Relaxed surfaces of NbSe4 (P4/mcc)

Miller indices refer to the conventional cell with roughly a = 6.0 Å, c = 6.5 Å. A slab's termination, or an adsorbate's site, needn't be the most stable one. Unless it was free, the lattice is the bulk crystal's, which may come from another functional.

A (100) slab (6 Nb and 24 Se atoms), relaxed in r2SCAN:
30
Lattice="5.9505 0 0 0 6.4445 0 0 0 30.6882" pbc="T T F"
Se 0.416 0 7.456
Se 5.534 3.222 7.456
Se 4.055 0 8.477
Se 1.896 3.222 8.477
Nb 0 1.611 9.494
Nb 0 4.833 9.494
Se 1.987 0 10.264
Se 3.963 3.222 10.264
Se 5.014 0 11.479
Se 0.936 3.222 11.479
Se 0.758 0 13.303
Se 5.192 3.222 13.303
Se 3.96 0 14.548
Se 1.99 3.222 14.548
Nb 0 1.611 15.344
Nb 0 4.833 15.344
Se 1.99 0 16.14
Se 3.96 3.222 16.14
Se 5.192 0 17.385
Se 0.758 3.222 17.385
Se 0.936 0 19.21
Se 5.014 3.222 19.21
Se 3.963 0 20.424
Se 1.987 3.222 20.424
Nb 0 1.611 21.194
Nb 0 4.833 21.194
Se 1.896 0 22.211
Se 4.055 3.222 22.211
Se 5.534 0 23.232
Se 0.416 3.222 23.232

A (210) slab (8 Nb and 32 Se atoms), relaxed in r2SCAN with the first 16 atoms held:
40
Lattice="6.4445 0 0 0 13.3058 0 0 0 27.0631" pbc="T T F"
Se 3.222 10.825 11.69
Se 3.222 7.472 12.02
Nb 1.611 5.322 12.201
Nb 4.833 5.322 12.201
Se 3.222 3.173 12.382
Se 3.222 13.125 12.712
Se 0 1.434 13.251
Se 0 11.694 13.428
Se 0 6.934 13.635
Se 0 3.888 13.812
Se 3.222 5.503 14.351
Se 3.222 2.15 14.682
Nb 1.611 0 14.862
Nb 4.833 0 14.862
Se 3.222 11.156 15.043
Se 3.222 7.803 15.373
Se 3.222 10.804 7.579
Se 0 11.629 7.799
Se 0 9.31 7.863
Se 3.222 12.67 8.947
Se 3.222 8.413 9.74
Nb 1.569 10.591 9.656
Nb 4.875 10.591 9.656
Se 3.222 4.94 10.175
Se 0 4.03 10.538
Se 0 6.554 10.467
Se 0 12.35 10.979
Se 0 9.18 11.227
Se 0 9.448 15.836
Se 0 6.278 16.084
Se 0 1.292 16.525
Se 0 12.074 16.596
Se 3.222 0.383 16.888
Se 3.222 10.215 17.323
Nb 1.569 8.037 17.407
Nb 4.875 8.037 17.407
Se 3.222 5.959 18.116
Se 0 9.318 19.2
Se 0 6.999 19.264
Se 3.222 7.824 19.484
